Relaxed structures: F-43m CuBr(100) on I-4 Cu2ZnSnS4(100)

4 cells of CuBr(100) on 1 of Cu2ZnSnS4(100), with [010] along [010]; the film is strained by −4.0% and −4.2% in the plane and +6.8% along its normal. The learned potential PET-MAD placed the film on the substrate, for up to three pairs of terminations. DFT then relaxed up to 6 Å on each side of the interface, with the rest of the substrate held and the rest of the film rigid, and the same atoms of each slab alone.

The interface (32 Br, 50 Cu, 36 S, 9 Sn and 9 Zn atoms), relaxed in r2SCAN+rVV10:
136
Lattice="5.3958 0 0 0 10.7689 0 0 0 64" pbc="T T F"
S 1.429 9.623 7.622
S 3.938 6.584 7.687
Sn 2.661 8.156 8.936
Cu 0.255 10.191 9.329
Zn 5.148 5.97 9.386
Cu 2.686 2.675 10.154
S 1.24 1.166 10.48
S 4.138 4.163 10.532
S 1.423 6.748 10.63
S 4.058 9.38 10.611
Cu 2.729 5.372 11.907
Cu 0.019 8.05 11.891
Zn 2.709 10.719 11.905
Sn 0.029 2.676 11.995
S 4.102 6.687 13.207
S 1.262 9.462 13.245
S 1.463 4.11 13.341
S 3.975 1.28 13.37
Cu 0 0 14.633
Cu 2.698 2.692 14.633
Zn 0 5.385 14.633
Sn 2.698 8.077 14.633
S 1.393 1.3 15.903
S 3.968 4.085 15.938
S 4.125 9.469 16.026
S 1.305 6.684 16.061
Zn 2.698 0 17.331
Sn 0 2.692 17.331
Cu 2.698 5.385 17.331
Cu 0 8.077 17.331
S 4.091 6.684 18.601
S 1.27 9.469 18.636
S 1.428 4.085 18.724
S 4.003 1.3 18.759
Cu 0 0 20.029
Cu 2.698 2.692 20.029
Zn 0 5.385 20.029
Sn 2.698 8.077 20.029
S 1.393 1.3 21.299
S 3.968 4.085 21.334
S 4.125 9.469 21.422
S 1.305 6.684 21.456
Zn 2.698 0 22.727
Sn 0 2.692 22.727
Cu 2.698 5.385 22.727
Cu 0 8.077 22.727
S 4.091 6.684 23.997
S 1.27 9.469 24.032
S 1.428 4.085 24.12
S 4.003 1.3 24.154
Cu 0 0 25.425
Cu 2.698 2.692 25.425
Zn 0 5.385 25.425
Sn 2.698 8.077 25.425
S 1.397 1.297 26.691
S 3.957 4.089 26.724
S 1.299 6.688 26.85
S 4.13 9.465 26.816
Sn 5.381 2.683 28.109
Cu 2.695 5.392 28.11
Cu 5.389 8.069 28.129
Zn 2.687 10.752 28.119
S 4.064 6.693 29.393
S 1.284 9.443 29.43
S 4.012 1.269 29.548
S 1.4 4.107 29.495
Cu 2.637 2.644 30.605
Cu 5.265 10.602 30.729
Zn 0.041 5.471 30.771
Sn 2.73 8.113 30.885
Br 1.332 1.336 32.25
Br 4.033 4.024 32.261
S 1.295 6.687 32.279
S 4.106 9.499 32.301
Cu 5.373 8.068 33.403
Cu 2.578 5.541 33.619
Cu 2.764 10.621 33.594
Cu 0.015 2.656 33.759
Br 4.069 6.752 35.121
Br 1.292 9.385 35.114
Br 3.988 1.315 35.163
Br 1.371 4.07 35.165
Cu 5.372 5.4 36.64
Cu 2.677 8.076 36.599
Cu 5.381 10.735 36.623
Cu 2.678 2.682 36.664
Br 1.314 1.329 38.127
Br 4.036 4.041 38.13
Br 1.341 6.737 38.129
Br 4.016 9.408 38.127
Cu 5.374 2.685 39.623
Cu 2.676 5.377 39.623
Cu 5.374 8.069 39.623
Cu 2.676 10.762 39.623
Br 4.024 1.339 41.124
Br 1.327 4.031 41.124
Br 4.024 6.723 41.124
Br 1.327 9.416 41.124
Cu 2.676 2.685 42.624
Cu 5.374 5.377 42.624
Cu 2.676 8.069 42.624
Cu 5.374 10.762 42.624
Br 1.327 1.339 44.125
Br 4.024 4.031 44.125
Br 1.327 6.723 44.125
Br 4.024 9.416 44.125
Cu 5.374 2.685 45.626
Cu 2.676 5.377 45.626
Cu 5.374 8.069 45.626
Cu 2.676 10.762 45.626
Br 4.024 1.339 47.127
Br 1.327 4.031 47.127
Br 4.024 6.723 47.127
Br 1.327 9.416 47.127
Cu 2.676 2.685 48.628
Cu 5.374 5.377 48.628
Cu 2.676 8.069 48.628
Cu 5.374 10.762 48.628
Br 1.327 1.339 50.129
Br 4.024 4.031 50.129
Br 1.327 6.723 50.129
Br 4.024 9.416 50.129
Cu 5.372 2.699 51.638
Cu 2.676 5.367 51.639
Cu 5.372 8.084 51.638
Cu 2.676 10.751 51.639
Br 4.033 1.332 53.135
Br 1.333 4.023 53.148
Br 4.033 6.717 53.135
Br 1.333 9.408 53.148
Cu 0.436 0.44 54.469
Cu 2.234 2.208 54.466
Cu 0.436 5.825 54.469
Cu 2.234 7.592 54.466
Br 1.31 1.351 56.386
Br 1.31 6.736 56.386

The strained slab of F-43m CuBr(100) alone (32 Br and 32 Cu atoms), relaxed in r2SCAN+rVV10:
64
Lattice="5.3958 0 0 0 10.7689 0 0 0 38.4" pbc="T T F"
Br 4.095 4.504 7.047
Br 1.094 1.448 7.127
Cu 4.844 2.696 8.38
Cu 2.619 1.566 8.787
Cu 2.765 4.057 8.821
Br 1.531 9.663 9.708
Br 3.621 6.697 10.119
Br 0.98 4.146 10.294
Br 4.271 1.19 10.367
Cu 0.028 8.068 10.425
Cu 2.707 2.783 11.156
Cu 2.28 8.291 11.537
Cu 5.138 5.811 11.703
Cu 0.471 10.19 11.805
Br 1.371 1.345 13.06
Br 3.983 4.022 13.064
Br 3.989 9.375 13.087
Br 1.353 6.756 13.173
Cu 5.37 2.681 14.582
Cu 2.672 5.373 14.582
Cu 5.37 8.065 14.582
Cu 2.672 10.757 14.582
Br 4.021 1.335 16.082
Br 1.323 4.027 16.082
Br 4.021 6.719 16.082
Br 1.323 9.411 16.082
Cu 2.672 2.681 17.583
Cu 5.37 5.373 17.583
Cu 2.672 8.065 17.583
Cu 5.37 10.757 17.583
Br 1.323 1.335 19.084
Br 4.021 4.027 19.084
Br 1.323 6.719 19.084
Br 4.021 9.411 19.084
Cu 5.37 2.681 20.585
Cu 2.672 5.373 20.585
Cu 5.37 8.065 20.585
Cu 2.672 10.757 20.585
Br 4.021 1.335 22.086
Br 1.323 4.027 22.086
Br 4.021 6.719 22.086
Br 1.323 9.411 22.086
Cu 2.672 2.681 23.587
Cu 5.37 5.373 23.587
Cu 2.672 8.065 23.587
Cu 5.37 10.757 23.587
Br 1.323 1.335 25.088
Br 4.021 4.027 25.088
Br 1.323 6.719 25.088
Br 4.021 9.411 25.088
Cu 5.368 2.695 26.597
Cu 2.672 5.362 26.598
Cu 5.368 8.079 26.597
Cu 2.672 10.747 26.598
Br 4.029 1.328 28.094
Br 1.33 4.019 28.107
Br 4.029 6.712 28.094
Br 1.33 9.403 28.107
Cu 0.432 0.436 29.428
Cu 2.231 2.203 29.425
Cu 0.432 5.82 29.428
Cu 2.231 7.588 29.425
Br 1.307 1.347 31.345
Br 1.307 6.731 31.345

The interface (32 Br, 50 Cu, 36 S, 9 Sn and 9 Zn atoms), relaxed in r2SCAN+rVV10:
136
Lattice="5.3958 0 0 0 10.7689 0 0 0 61.44" pbc="T T F"
S 1.843 4.797 6.856
S 3.369 6.274 6.96
Sn 2.123 8.341 8.07
Zn 5.387 5.524 8.246
Cu 2.264 3.329 8.445
Cu 0.347 10.395 8.835
S 1.499 1.409 9.378
S 4.068 4.079 9.531
S 4.008 9.297 9.543
S 1.252 6.74 9.754
Cu 2.706 5.37 10.849
Zn 2.773 10.751 10.842
Sn 0.036 2.68 10.934
Cu 5.345 8.118 10.996
S 4.066 6.667 12.201
S 1.294 9.521 12.211
S 4.011 1.289 12.327
S 1.458 4.083 12.309
Cu 0 0 13.606
Cu 2.698 2.692 13.606
Zn 0 5.385 13.606
Sn 2.698 8.077 13.606
S 1.393 1.3 14.877
S 3.968 4.085 14.911
S 1.305 6.684 15.034
S 4.125 9.469 14.999
Zn 2.698 0 16.304
Sn 0 2.692 16.304
Cu 2.698 5.385 16.304
Cu 0 8.077 16.304
S 4.091 6.684 17.575
S 1.27 9.469 17.609
S 4.003 1.3 17.732
S 1.428 4.085 17.697
Cu 0 0 19.002
Cu 2.698 2.692 19.002
Zn 0 5.385 19.002
Sn 2.698 8.077 19.002
S 1.393 1.3 20.272
S 3.968 4.085 20.307
S 1.305 6.684 20.429
S 4.125 9.469 20.395
Zn 2.698 0 21.7
Sn 0 2.692 21.7
Cu 2.698 5.385 21.7
Cu 0 8.077 21.7
S 4.091 6.684 22.97
S 1.27 9.469 23.005
S 4.003 1.3 23.127
S 1.428 4.085 23.093
Cu 0 0 24.398
Cu 2.698 2.692 24.398
Zn 0 5.385 24.398
Sn 2.698 8.077 24.398
S 1.366 1.328 25.651
S 3.977 4.066 25.701
S 1.304 6.686 25.81
S 4.113 9.49 25.779
Sn 0.001 2.691 27.144
Cu 2.703 5.398 27.08
Cu 5.381 8.072 27.094
Zn 2.611 10.766 27.077
S 4.073 6.701 28.308
S 1.332 9.39 28.366
S 1.454 4.117 28.483
S 3.932 1.282 28.564
Cu 4.923 10.221 29.291
Cu 3.099 3.11 29.547
Zn 0.133 5.628 29.754
Sn 3.12 8.426 29.912
S 4.211 4.223 31.047
S 1.426 7.003 31.054
Cu 2.894 5.705 31.999
Cu 5.04 3.307 32.829
Br 1.534 9.561 33.414
Br 4.214 1.192 33.457
Br 4.268 6.962 33.634
Br 1.678 4.153 33.717
Cu 3.257 2.757 34.916
Cu 0.012 5.368 34.905
Cu 2.782 8.312 34.925
Cu 0.283 0.003 34.963
Br 1.606 1.46 36.437
Br 1.513 6.828 36.464
Br 4.242 9.525 36.531
Br 4.263 4.118 36.639
Cu 2.88 0.127 37.971
Cu 0.305 2.704 37.993
Cu 2.834 5.566 37.976
Cu 0.223 8.168 37.967
Br 4.259 1.445 39.497
Br 1.561 4.138 39.497
Br 4.259 6.83 39.497
Br 1.561 9.522 39.497
Cu 0.212 0.099 40.998
Cu 2.91 2.792 40.998
Cu 0.212 5.484 40.998
Cu 2.91 8.176 40.998
Br 1.561 1.445 42.499
Br 4.259 4.138 42.499
Br 1.561 6.83 42.499
Br 4.259 9.522 42.499
Cu 2.91 0.099 44
Cu 0.212 2.792 44
Cu 2.91 5.484 44
Cu 0.212 8.176 44
Br 4.259 1.445 45.501
Br 1.561 4.138 45.501
Br 4.259 6.83 45.501
Br 1.561 9.522 45.501
Cu 0.212 0.099 47.002
Cu 2.91 2.792 47.002
Cu 0.212 5.484 47.002
Cu 2.91 8.176 47.002
Br 1.561 1.445 48.502
Br 4.259 4.138 48.502
Br 1.561 6.83 48.502
Br 4.259 9.522 48.502
Cu 2.91 0.099 50.003
Cu 0.212 2.792 50.003
Cu 2.91 5.484 50.003
Cu 0.212 8.176 50.003
Br 4.26 1.446 51.496
Br 1.559 4.139 51.49
Br 4.26 6.831 51.496
Br 1.559 9.524 51.49
Cu 0.207 0.098 53.12
Cu 2.915 2.826 53.115
Cu 0.207 5.483 53.12
Cu 2.915 8.211 53.115
Cu 2.908 0.052 53.964
Cu 2.908 5.436 53.964
Br 1.4 1.621 54.576
Br 4.475 3.932 54.597
Br 1.4 7.005 54.576
Br 4.475 9.316 54.597

The strained slab of F-43m CuBr(100) alone (32 Br and 32 Cu atoms), relaxed in r2SCAN+rVV10:
64
Lattice="5.3958 0 0 0 10.7689 0 0 0 34.56" pbc="T T F"
Br 1.637 4.47 6.697
Br 4.067 6.881 6.659
Br 1.518 9.654 6.673
Br 3.935 1.259 6.772
Cu 0.193 2.768 6.972
Cu 5.146 8.598 7.878
Cu 2.282 7.859 8.038
Cu 0.458 0.504 8.116
Cu 2.458 2.674 8.12
Cu 0.339 6.076 8.163
Br 4.254 4.165 9.455
Br 4.241 9.581 9.876
Br 1.444 1.584 10.007
Br 1.679 6.722 10.043
Cu 2.832 0.167 11.326
Cu 0.2 8.195 11.269
Cu 5.213 3.179 11.378
Cu 3.334 5.072 11.427
Br 4.258 1.452 12.817
Br 1.56 4.144 12.817
Br 4.258 6.836 12.817
Br 1.56 9.529 12.817
Cu 0.211 0.106 14.318
Cu 2.909 2.798 14.318
Cu 0.211 5.49 14.318
Cu 2.909 8.182 14.318
Br 1.56 1.452 15.819
Br 4.258 4.144 15.819
Br 1.56 6.836 15.819
Br 4.258 9.529 15.819
Cu 2.909 0.106 17.32
Cu 0.211 2.798 17.32
Cu 2.909 5.49 17.32
Cu 0.211 8.182 17.32
Br 4.258 1.452 18.82
Br 1.56 4.144 18.82
Br 4.258 6.836 18.82
Br 1.56 9.529 18.82
Cu 0.211 0.106 20.321
Cu 2.909 2.798 20.321
Cu 0.211 5.49 20.321
Cu 2.909 8.182 20.321
Br 1.56 1.452 21.822
Br 4.258 4.144 21.822
Br 1.56 6.836 21.822
Br 4.258 9.529 21.822
Cu 2.909 0.106 23.323
Cu 0.211 2.798 23.323
Cu 2.909 5.49 23.323
Cu 0.211 8.182 23.323
Br 4.259 1.453 24.816
Br 1.558 4.146 24.81
Br 4.259 6.837 24.816
Br 1.558 9.53 24.81
Cu 0.206 0.105 26.44
Cu 2.914 2.833 26.435
Cu 0.206 5.489 26.44
Cu 2.914 8.217 26.435
Cu 2.907 0.058 27.284
Cu 2.907 5.443 27.284
Br 1.399 1.627 27.895
Br 4.474 3.938 27.917
Br 1.399 7.012 27.895
Br 4.474 9.323 27.917

The interface (32 Br, 50 Cu, 36 S, 9 Sn and 9 Zn atoms), relaxed in r2SCAN+rVV10:
136
Lattice="5.3958 0 0 0 10.7689 0 0 0 61.44" pbc="T T F"
S 1.429 9.623 6.586
S 3.938 6.584 6.65
Sn 2.661 8.156 7.899
Cu 0.255 10.191 8.292
Zn 5.148 5.97 8.35
Cu 2.686 2.675 9.117
S 1.24 1.166 9.444
S 4.138 4.163 9.496
S 1.423 6.748 9.594
S 4.058 9.38 9.574
Cu 2.729 5.372 10.871
Cu 0.019 8.05 10.854
Zn 2.709 10.719 10.868
Sn 0.029 2.676 10.959
S 4.102 6.687 12.17
S 1.262 9.462 12.208
S 3.975 1.28 12.333
S 1.463 4.11 12.305
Cu 0 0 13.597
Cu 2.698 2.692 13.597
Zn 0 5.385 13.597
Sn 2.698 8.077 13.597
S 1.393 1.3 14.867
S 3.968 4.085 14.902
S 1.305 6.684 15.024
S 4.125 9.469 14.989
Zn 2.698 0 16.295
Sn 0 2.692 16.295
Cu 2.698 5.385 16.295
Cu 0 8.077 16.295
S 4.091 6.684 17.565
S 1.27 9.469 17.6
S 4.003 1.3 17.722
S 1.428 4.085 17.687
Cu 0 0 18.992
Cu 2.698 2.692 18.992
Zn 0 5.385 18.992
Sn 2.698 8.077 18.992
S 1.393 1.3 20.263
S 3.968 4.085 20.298
S 1.305 6.684 20.42
S 4.125 9.469 20.385
Zn 2.698 0 21.69
Sn 0 2.692 21.69
Cu 2.698 5.385 21.69
Cu 0 8.077 21.69
S 4.091 6.684 22.961
S 1.27 9.469 22.996
S 4.003 1.3 23.118
S 1.428 4.085 23.083
Cu 0 0 24.388
Cu 2.698 2.692 24.388
Zn 0 5.385 24.388
Sn 2.698 8.077 24.388
S 1.436 1.273 25.649
S 3.921 4.118 25.677
S 1.286 6.686 25.823
S 4.146 9.46 25.786
Sn 5.354 2.662 27.023
Cu 2.632 5.336 27.101
Cu 5.371 8.052 27.131
Zn 2.716 10.744 27.105
S 3.977 6.713 28.36
S 1.346 9.394 28.383
S 1.274 4.139 28.526
S 4.141 1.163 28.593
Cu 2.713 2.669 29
Zn 0.237 5.91 29.603
Cu 5.181 10.214 29.667
Sn 2.766 8.16 29.999
S 1.403 6.663 31.309
S 4.013 9.614 31.392
Cu 5.369 8.096 32.3
Br 1.642 4.122 33.526
Br 3.763 1.138 33.846
Br 4.109 6.566 33.81
Br 1.363 9.393 33.885
Cu 0.101 2.566 34.124
Cu 0.056 5.011 35.134
Cu 0.084 0.162 35.212
Cu 2.712 7.916 35.199
Cu 2.339 2.598 35.276
Br 3.988 3.906 36.727
Br 1.327 6.552 36.713
Br 4.108 9.293 36.707
Br 1.355 1.213 36.966
Cu 2.669 5.301 38.248
Cu 0.013 7.929 38.209
Cu 5.296 2.652 38.278
Cu 2.821 10.502 38.27
Br 4.048 1.212 39.762
Br 1.35 3.904 39.762
Br 4.048 6.596 39.762
Br 1.35 9.288 39.762
Cu 2.699 2.558 41.263
Cu 0.001 5.25 41.263
Cu 2.699 7.942 41.263
Cu 0.001 10.634 41.263
Br 1.35 1.212 42.764
Br 4.048 3.904 42.764
Br 1.35 6.596 42.764
Br 4.048 9.288 42.764
Cu 0.001 2.558 44.264
Cu 2.699 5.25 44.264
Cu 0.001 7.942 44.264
Cu 2.699 10.634 44.264
Br 4.048 1.212 45.765
Br 1.35 3.904 45.765
Br 4.048 6.596 45.765
Br 1.35 9.288 45.765
Cu 2.699 2.558 47.266
Cu 0.001 5.25 47.266
Cu 2.699 7.942 47.266
Cu 0.001 10.634 47.266
Br 1.35 1.212 48.767
Br 4.048 3.904 48.767
Br 1.35 6.596 48.767
Br 4.048 9.288 48.767
Cu 0.001 2.558 50.268
Cu 2.699 5.25 50.268
Cu 0.001 7.942 50.268
Cu 2.699 10.634 50.268
Br 4.048 1.212 51.761
Br 1.347 3.906 51.755
Br 4.048 6.597 51.761
Br 1.347 9.29 51.755
Cu 2.704 2.592 53.38
Cu 5.391 5.249 53.385
Cu 2.704 7.977 53.38
Cu 5.391 10.633 53.385
Cu 2.697 5.203 54.229
Cu 2.697 10.587 54.229
Br 1.189 1.387 54.84
Br 1.189 6.772 54.84
Br 4.264 3.698 54.862
Br 4.264 9.082 54.862
